Relaxed structures from a DFT study of a vacancy of O in Al2O3 (R-3c)

They can include metastable forms and reference structures, such as a clean host or a free molecule. Learned potentials proposed many of the starting structures, and made any amorphous part.

A periodic cell (Al76O113), relaxed in HSE06:
189
Lattice="4.7596 10.9917 -4.3321 7.1393 -9.6178 -4.3321 -11.8989 -1.374 -4.3321" pbc="T T T"
Al -0.005 0.001 -11.07
Al 0.014 -2.747 -10.581
Al -2.382 1.373 -10.59
Al 2.378 1.374 -10.591
O -0.916 -4.111 -9.751
O -3.109 -2.85 -9.75
O -0.732 -1.267 -9.755
O -3.108 -5.371 -9.748
O 1.657 -2.859 -9.748
O 4.03 -1.262 -9.748
O -3.304 0.002 -9.746
O 1.455 -0.003 -9.75
O 6.215 -0.001 -9.748
O -0.73 1.26 -9.746
O 4.029 1.262 -9.748
O -3.11 2.86 -9.748
O 1.651 2.859 -9.748
O -0.923 4.121 -9.749
O -3.108 5.384 -9.749
Al -4.755 -5.495 -8.91
Al 0 -5.496 -8.905
Al -2.381 -1.372 -8.904
Al 2.382 -1.372 -8.903
Al 7.138 -1.373 -8.905
Al -4.761 2.749 -8.906
Al 0 2.748 -8.906
Al 4.76 2.747 -8.907
Al -2.378 6.869 -8.907
Al -4.763 -8.245 -8.425
Al -2.385 -4.123 -8.44
Al 2.382 -4.123 -8.421
Al 9.556 -0.073 -8.373
Al -4.762 0.001 -8.424
Al 0.001 0.002 -8.422
Al 4.759 0 -8.424
Al -2.38 4.122 -8.426
Al 2.379 4.122 -8.426
Al -4.755 8.246 -8.427
O -3.838 -9.619 -7.582
O -6.412 -8.363 -7.58
O -1.652 -8.355 -7.583
O -4.032 -6.759 -7.582
O 0.729 -6.758 -7.583
O -6.217 -5.498 -7.583
O -1.456 -5.494 -7.586
O 3.302 -5.498 -7.581
O -4.032 -4.232 -7.583
O 0.73 -4.233 -7.583
O 5.488 -4.235 -7.582
O -6.412 -2.635 -7.582
O -1.653 -2.637 -7.585
O 3.108 -2.636 -7.581
O 7.864 -2.632 -7.585
O -3.838 -1.372 -7.58
O 0.921 -1.375 -7.584
O 5.678 -1.375 -7.581
O -6.413 -0.11 -7.581
O -1.651 -0.112 -7.583
O 3.107 -0.112 -7.582
O 7.864 -0.117 -7.579
O -4.032 1.487 -7.581
O 0.729 1.486 -7.582
O 5.488 1.485 -7.582
O 10.248 1.473 -7.578
O -1.458 2.747 -7.582
O 3.302 2.748 -7.582
O 8.062 2.743 -7.581
O -6.218 2.751 -7.582
O -4.033 4.012 -7.583
O 0.728 4.01 -7.583
O 5.49 4.009 -7.583
O -6.425 5.617 -7.583
O -1.653 5.608 -7.582
O 3.11 5.608 -7.582
O -3.84 6.87 -7.582
O 0.922 6.868 -7.583
O -6.425 8.123 -7.581
O -1.653 8.131 -7.582
O -4.033 9.729 -7.581
Al 9.555 -2.675 -6.79
Al -7.137 -6.873 -6.741
Al -2.38 -6.868 -6.742
Al 2.38 -6.873 -6.739
Al -4.76 -2.748 -6.74
Al -0.003 -2.749 -6.741
Al 4.759 -2.75 -6.739
Al -7.144 1.378 -6.74
Al -2.381 1.374 -6.738
Al 2.38 1.375 -6.739
Al 7.14 1.371 -6.74
Al -4.756 5.495 -6.737
Al -0.001 5.495 -6.74
Al 4.761 5.493 -6.743
Al -2.379 9.619 -6.739
Al 2.385 -9.622 -6.254
Al -4.76 -5.496 -6.261
Al 0 -5.496 -6.259
Al 4.759 -5.5 -6.256
Al -7.138 -1.371 -6.258
Al -2.381 -1.375 -6.258
Al 2.379 -1.375 -6.256
Al 7.137 -1.376 -6.258
Al -4.76 2.747 -6.258
Al -0.001 2.748 -6.258
Al 4.76 2.748 -6.259
Al -9.524 2.771 -6.257
Al -2.379 6.87 -6.258
Al 2.379 6.868 -6.259
Al 7.143 6.868 -6.261
O 4.033 -9.744 -5.416
O 1.651 -8.134 -5.416
O 6.411 -8.136 -5.414
O -0.923 -6.87 -5.417
O 3.838 -6.877 -5.414
O -3.108 -5.608 -5.417
O 1.652 -5.609 -5.416
O 6.41 -5.609 -5.415
O -5.488 -4.01 -5.417
O -0.729 -4.01 -5.416
O 4.03 -4.012 -5.416
O -8.061 -2.747 -5.416
O -3.303 -2.748 -5.416
O 1.456 -2.749 -5.416
O 6.215 -2.748 -5.416
O -10.248 -1.487 -5.413
O -5.489 -1.485 -5.415
O -0.729 -1.486 -5.416
O 4.029 -1.486 -5.415
O -7.87 0.114 -5.416
O -3.108 0.112 -5.415
O 1.65 0.112 -5.416
O 6.409 0.112 -5.415
O -10.442 1.379 -5.417
O -5.684 1.375 -5.415
O -0.923 1.373 -5.415
O 3.836 1.375 -5.416
O -7.869 2.641 -5.418
O -3.109 2.636 -5.416
O 1.65 2.636 -5.416
O 6.409 2.637 -5.415
O -5.489 4.237 -5.419
O -0.729 4.233 -5.416
O 4.031 4.236 -5.418
O -3.302 5.495 -5.415
O 1.456 5.495 -5.418
O 6.215 5.499 -5.415
O -0.73 6.758 -5.417
O 4.028 6.763 -5.409
O 1.651 8.345 -5.413
O 6.418 8.355 -5.416
O 3.844 9.607 -5.413
Al 4.757 -8.268 -4.575
Al -2.381 -4.121 -4.574
Al 2.379 -4.123 -4.575
Al -9.521 0.005 -4.576
Al -4.76 0 -4.571
Al 0 -0.001 -4.573
Al 4.759 0 -4.573
Al -2.378 4.12 -4.572
Al 2.378 4.123 -4.574
Al 4.775 8.243 -4.583
Al 2.384 -6.873 -4.093
Al -4.759 -2.748 -4.092
Al -0.003 -2.748 -4.091
Al 4.761 -2.749 -4.092
Al -7.139 1.374 -4.092
Al -2.379 1.371 -4.09
Al 2.38 1.378 -4.092
Al 0.001 5.498 -4.091
Al 4.754 5.496 -4.094
O 3.109 -2.861 -3.251
O -4.031 1.26 -3.25
O 3.107 2.867 -3.252
O 3.108 5.396 -3.254
O 3.109 -5.385 -3.25
O 0.922 -4.122 -3.249
O -1.653 -2.859 -3.247
O -4.032 -1.265 -3.248
O 0.73 -1.263 -3.249
O -6.218 0 -3.25
O -1.455 -0.003 -3.246
O 3.302 0.002 -3.249
O 0.73 1.262 -3.249
O -1.65 2.858 -3.249
O 0.922 4.125 -3.25
Al -2.384 -1.373 -2.391
Al 2.382 -1.373 -2.41
Al 0.003 2.749 -2.406
Al 0.001 0.001 -1.927

A periodic cell (Al76O113), relaxed in HSE06:
189
Lattice="4.7596 10.9917 -4.3321 7.1393 -9.6178 -4.3321 -11.8989 -1.374 -4.3321" pbc="T T T"
Al 0.003 0 -11.073
Al 0.001 -2.747 -10.589
Al -2.378 1.371 -10.591
Al 2.386 1.373 -10.593
O 6.221 -0.002 -9.751
O 1.656 2.859 -9.75
O -0.92 4.121 -9.751
O -3.104 -5.385 -9.749
O -0.919 -4.123 -9.75
O -3.108 -2.86 -9.748
O 1.653 -2.86 -9.749
O -0.727 -1.26 -9.746
O 4.034 -1.263 -9.75
O -3.3 -0.002 -9.747
O 1.46 0.001 -9.749
O -0.726 1.263 -9.749
O 4.036 1.262 -9.75
O -3.106 2.858 -9.748
O -3.106 5.383 -9.749
Al -4.755 -5.495 -8.907
Al 0.002 -5.5 -8.907
Al -2.378 -1.379 -8.891
Al 2.383 -1.374 -8.907
Al 7.142 -1.374 -8.908
Al -4.758 2.75 -8.91
Al 0.005 2.749 -8.91
Al 4.765 2.747 -8.91
Al -2.377 6.87 -8.908
Al -4.756 -8.245 -8.424
Al -2.376 -4.117 -8.422
Al 2.378 -4.121 -8.424
Al -4.759 0 -8.427
Al 0.003 0 -8.426
Al 4.763 0 -8.428
Al 9.521 0 -8.426
Al -2.377 4.125 -8.429
Al 2.385 4.123 -8.427
Al -4.756 8.244 -8.425
O -3.833 -9.618 -7.583
O -6.408 -8.357 -7.584
O -1.641 -8.358 -7.585
O -4.027 -6.76 -7.583
O 0.736 -6.759 -7.586
O -6.214 -5.498 -7.585
O -1.454 -5.497 -7.584
O 3.306 -5.497 -7.587
O -4.029 -4.236 -7.584
O 0.727 -4.231 -7.582
O 5.491 -4.232 -7.583
O -6.409 -2.637 -7.585
O -1.659 -2.629 -7.583
O 3.109 -2.636 -7.583
O 7.871 -2.636 -7.583
O -3.843 -1.369 -7.582
O 0.921 -1.373 -7.582
O 5.684 -1.374 -7.584
O 10.445 -1.374 -7.583
O -6.41 -0.113 -7.586
O -1.655 -0.101 -7.58
O 3.11 -0.113 -7.584
O 7.871 -0.113 -7.584
O -4.025 1.48 -7.576
O 0.729 1.487 -7.581
O 5.492 1.486 -7.585
O 10.251 1.485 -7.584
O -6.212 2.746 -7.585
O 3.305 2.748 -7.584
O 8.065 2.747 -7.583
O -1.452 2.754 -7.584
O -4.027 4.006 -7.582
O 0.732 4.01 -7.584
O 5.492 4.009 -7.584
O -6.408 5.607 -7.583
O -1.649 5.607 -7.583
O 3.112 5.607 -7.583
O -3.835 6.868 -7.584
O 0.925 6.869 -7.583
O -6.408 8.132 -7.582
O -1.648 8.129 -7.584
O -4.026 9.729 -7.584
Al -2.371 1.387 -6.751
Al -7.136 -6.871 -6.743
Al -2.373 -6.872 -6.744
Al 2.382 -6.868 -6.741
Al -4.756 -2.75 -6.741
Al -0.02 -2.74 -6.742
Al 4.761 -2.746 -6.741
Al 9.522 -2.748 -6.738
Al -7.137 1.371 -6.741
Al 2.383 1.373 -6.742
Al 7.143 1.372 -6.742
Al -4.757 5.495 -6.741
Al 0.003 5.497 -6.742
Al 4.762 5.495 -6.742
Al -2.371 9.62 -6.746
Al 2.38 -9.621 -6.276
Al -4.755 -5.497 -6.26
Al 0.003 -5.493 -6.261
Al 4.763 -5.493 -6.257
Al -7.134 -1.375 -6.26
Al 2.377 -1.376 -6.26
Al 7.142 -1.374 -6.259
Al -9.513 2.748 -6.258
Al -4.76 2.744 -6.261
Al 4.762 2.747 -6.261
Al 0.005 2.751 -6.262
Al -2.377 6.871 -6.26
Al 2.383 6.869 -6.26
Al 7.142 6.87 -6.261
Al -2.422 -1.306 -6.209
O 4.033 -9.731 -5.42
O 1.657 -8.132 -5.422
O 6.413 -8.132 -5.419
O -0.917 -6.869 -5.419
O 3.841 -6.869 -5.419
O -3.105 -5.609 -5.418
O 1.654 -5.607 -5.419
O 6.415 -5.608 -5.417
O -5.487 -4.014 -5.418
O -0.729 -4.008 -5.417
O 4.032 -4.009 -5.418
O -8.059 -2.749 -5.418
O -3.305 -2.749 -5.415
O 1.453 -2.745 -5.415
O 6.219 -2.749 -5.418
O -10.243 -1.485 -5.417
O -5.483 -1.492 -5.421
O -0.737 -1.48 -5.413
O 4.031 -1.487 -5.418
O -7.861 0.11 -5.418
O 1.65 0.112 -5.417
O 6.411 0.112 -5.419
O -10.437 1.373 -5.418
O -5.668 1.368 -5.422
O -0.935 1.366 -5.416
O 3.838 1.373 -5.419
O -7.859 2.632 -5.42
O -3.105 2.619 -5.419
O 1.651 2.635 -5.417
O 6.414 2.636 -5.417
O -5.484 4.232 -5.417
O -0.727 4.231 -5.417
O 4.034 4.233 -5.418
O -3.3 5.494 -5.418
O 1.46 5.494 -5.417
O 6.22 5.496 -5.418
O -0.726 6.756 -5.417
O 4.034 6.757 -5.417
O 1.655 8.354 -5.416
O 6.413 8.356 -5.417
O 3.84 9.619 -5.418
Al 4.761 -8.246 -4.576
Al -2.378 -4.12 -4.576
Al 2.38 -4.12 -4.576
Al -9.511 0.002 -4.574
Al -4.675 -0.005 -4.626
Al 0 -0.004 -4.573
Al 4.761 -0.001 -4.576
Al -2.377 4.127 -4.573
Al 2.383 4.121 -4.574
Al 4.762 8.243 -4.574
Al 2.383 -6.87 -4.095
Al -4.758 -2.748 -4.095
Al 0.001 -2.749 -4.094
Al 4.762 -2.749 -4.094
Al -7.117 1.359 -4.093
Al -2.369 1.387 -4.084
Al 2.381 1.373 -4.094
Al 0.004 5.497 -4.093
Al 4.762 5.496 -4.094
O 3.111 -5.384 -3.252
O 0.925 -4.122 -3.251
O 3.11 -2.86 -3.252
O -4.019 -1.267 -3.254
O -6.201 -0.006 -3.252
O -1.461 0 -3.259
O 3.304 -0.001 -3.252
O -4.015 1.263 -3.255
O 0.728 1.262 -3.253
O -1.644 2.866 -3.251
O 3.111 2.859 -3.252
O 0.926 4.122 -3.251
O 3.112 5.383 -3.251
O -1.647 -2.861 -3.25
O 0.729 -1.261 -3.249
Al -2.375 -1.376 -2.408
Al 2.383 -1.374 -2.409
Al 0.007 2.75 -2.406
Al 0.006 0 -1.925

A periodic cell (Al76O113, charge -1, net moment 1 μB), relaxed in HSE06:
189
Lattice="4.7596 10.9917 -4.3321 7.1393 -9.6178 -4.3321 -11.8989 -1.374 -4.3321" pbc="T T T"
Al -0.001 -0.002 -11.073
Al -0.001 -2.751 -10.591
Al -2.38 1.371 -10.593
Al 2.385 1.367 -10.589
O -3.099 -5.396 -9.752
O -0.916 -4.132 -9.751
O -3.097 -2.877 -9.772
O -0.733 -1.268 -9.752
O -3.303 -0.003 -9.761
O 6.226 0.004 -9.754
O -0.73 1.257 -9.75
O 1.647 -2.854 -9.747
O 4.031 -1.258 -9.748
O 1.452 -0.004 -9.747
O 4.01 1.257 -9.713
O 1.65 2.847 -9.746
O -3.11 2.854 -9.742
O -0.925 4.113 -9.744
O -3.11 5.379 -9.745
Al -4.753 -5.5 -8.907
Al 0.005 -5.514 -8.902
Al -2.388 -1.384 -8.912
Al 2.38 -1.369 -8.903
Al 7.139 -1.358 -8.919
Al -4.759 2.747 -8.895
Al -0.004 2.739 -8.901
Al 4.761 2.745 -8.904
Al -2.378 6.865 -8.908
Al -4.76 -8.252 -8.421
Al -2.375 -4.132 -8.433
Al 2.374 -4.113 -8.42
Al -4.753 -0.012 -8.439
Al -0.01 -0.003 -8.422
Al 4.761 0.007 -8.428
Al 9.516 0.007 -8.441
Al -2.378 4.111 -8.413
Al 2.377 4.112 -8.427
Al -4.758 8.248 -8.424
O -3.869 -1.448 -7.692
O -3.835 -9.621 -7.581
O -6.408 -8.358 -7.573
O -1.636 -8.364 -7.587
O -4.029 -6.772 -7.58
O 0.735 -6.75 -7.58
O -6.22 -5.507 -7.585
O -1.458 -5.504 -7.584
O 3.306 -5.46 -7.561
O -4.034 -4.262 -7.601
O 0.724 -4.23 -7.58
O 5.496 -4.213 -7.581
O -6.421 -2.648 -7.594
O -1.652 -2.648 -7.59
O 3.104 -2.628 -7.58
O 7.873 -2.634 -7.589
O 0.918 -1.374 -7.581
O 5.682 -1.371 -7.587
O 10.443 -1.374 -7.592
O -6.403 -0.121 -7.591
O -1.66 -0.116 -7.59
O 3.106 -0.113 -7.576
O 7.871 -0.113 -7.587
O -4.018 1.466 -7.562
O 0.729 1.483 -7.583
O 5.485 1.49 -7.575
O 10.249 1.485 -7.587
O -6.207 2.745 -7.58
O -1.456 2.738 -7.574
O 8.063 2.748 -7.575
O 3.299 2.751 -7.573
O -4.036 4.014 -7.589
O 0.727 4.009 -7.58
O 5.483 4.016 -7.565
O -6.408 5.609 -7.581
O -1.653 5.603 -7.578
O 3.106 5.603 -7.582
O -3.837 6.872 -7.585
O 0.918 6.872 -7.581
O -6.411 8.131 -7.583
O -1.645 8.131 -7.589
O -4.034 9.723 -7.575
Al -4.763 -2.774 -6.763
Al -7.143 -6.873 -6.734
Al -2.372 -6.889 -6.747
Al 2.373 -6.83 -6.704
Al -0.008 -2.747 -6.737
Al 4.758 -2.735 -6.74
Al 9.522 -2.75 -6.745
Al -2.38 1.35 -6.671
Al -7.116 1.364 -6.729
Al 2.376 1.375 -6.736
Al 7.138 1.371 -6.748
Al -4.755 5.5 -6.737
Al 0.002 5.501 -6.74
Al 4.756 5.499 -6.735
Al -2.371 9.625 -6.734
Al 2.358 -9.578 -6.354
Al -4.758 -5.51 -6.258
Al -0.006 -5.498 -6.26
Al -7.121 -1.379 -6.254
Al -2.416 -1.406 -6.258
Al 2.372 -1.37 -6.256
Al 7.143 -1.375 -6.267
Al -9.496 2.738 -6.255
Al 4.76 2.749 -6.255
Al -0.007 2.753 -6.259
Al -2.375 6.883 -6.264
Al 2.378 6.88 -6.265
Al 7.138 6.87 -6.253
Al 4.763 -5.484 -6.248
Al -4.744 2.753 -6.241
O -3.314 -2.856 -5.453
O -5.465 -1.511 -5.452
O 4.026 -9.733 -5.423
O 1.643 -8.111 -5.379
O 6.41 -8.125 -5.414
O -0.923 -6.875 -5.414
O 3.845 -6.828 -5.369
O -3.109 -5.635 -5.415
O 1.642 -5.592 -5.405
O 6.419 -5.603 -5.414
O -5.505 -4.033 -5.427
O -0.728 -4.018 -5.414
O 4.032 -4 -5.409
O -8.06 -2.749 -5.417
O 1.458 -2.747 -5.413
O 6.22 -2.748 -5.42
O -10.242 -1.48 -5.414
O -0.725 -1.497 -5.415
O 4.027 -1.484 -5.419
O -7.847 0.102 -5.416
O 1.642 0.114 -5.412
O 6.397 0.113 -5.442
O -5.623 1.337 -5.427
O -10.433 1.373 -5.415
O -0.923 1.378 -5.416
O 3.834 1.375 -5.414
O -7.838 2.62 -5.421
O 1.649 2.639 -5.414
O 6.414 2.637 -5.41
O -3.095 2.748 -5.434
O -5.485 4.242 -5.413
O -0.716 4.249 -5.411
O 4.032 4.234 -5.41
O -3.305 5.529 -5.412
O 1.466 5.502 -5.416
O 6.215 5.497 -5.41
O -0.725 6.765 -5.419
O 4.03 6.759 -5.417
O 1.65 8.362 -5.428
O 6.411 8.358 -5.414
O 3.842 9.62 -5.419
Al -4.325 -0.054 -4.941
Al 4.746 -8.243 -4.583
Al -2.382 -4.148 -4.575
Al 2.377 -4.116 -4.565
Al -9.496 0.008 -4.567
Al -0.026 0.006 -4.572
Al 4.759 -0.003 -4.576
Al 2.382 4.122 -4.571
Al -2.372 4.17 -4.568
Al 4.758 8.247 -4.575
Al 2.374 -6.872 -4.079
Al 4.758 -2.755 -4.094
Al -4.756 -2.73 -4.117
Al -0.005 -2.744 -4.093
Al -7.047 1.317 -4.08
Al 2.378 1.373 -4.089
Al 0.011 5.505 -4.095
Al 4.766 5.494 -4.089
Al -2.436 1.44 -4.036
O -1.652 -2.861 -3.252
O -3.987 -1.231 -3.325
O 3.304 0 -3.251
O 0.932 4.126 -3.25
O 3.1 -5.38 -3.236
O 0.918 -4.117 -3.244
O 3.107 -2.859 -3.247
O 0.73 -1.259 -3.247
O -6.26 0 -3.165
O -1.45 0.015 -3.25
O 0.731 1.271 -3.246
O -1.641 2.896 -3.236
O 3.119 2.856 -3.247
O 3.117 5.382 -3.249
O -4.016 1.35 -3.118
Al -2.382 -1.356 -2.423
Al 2.382 -1.369 -2.407
Al 0.008 2.757 -2.404
Al 0.003 0.006 -1.927
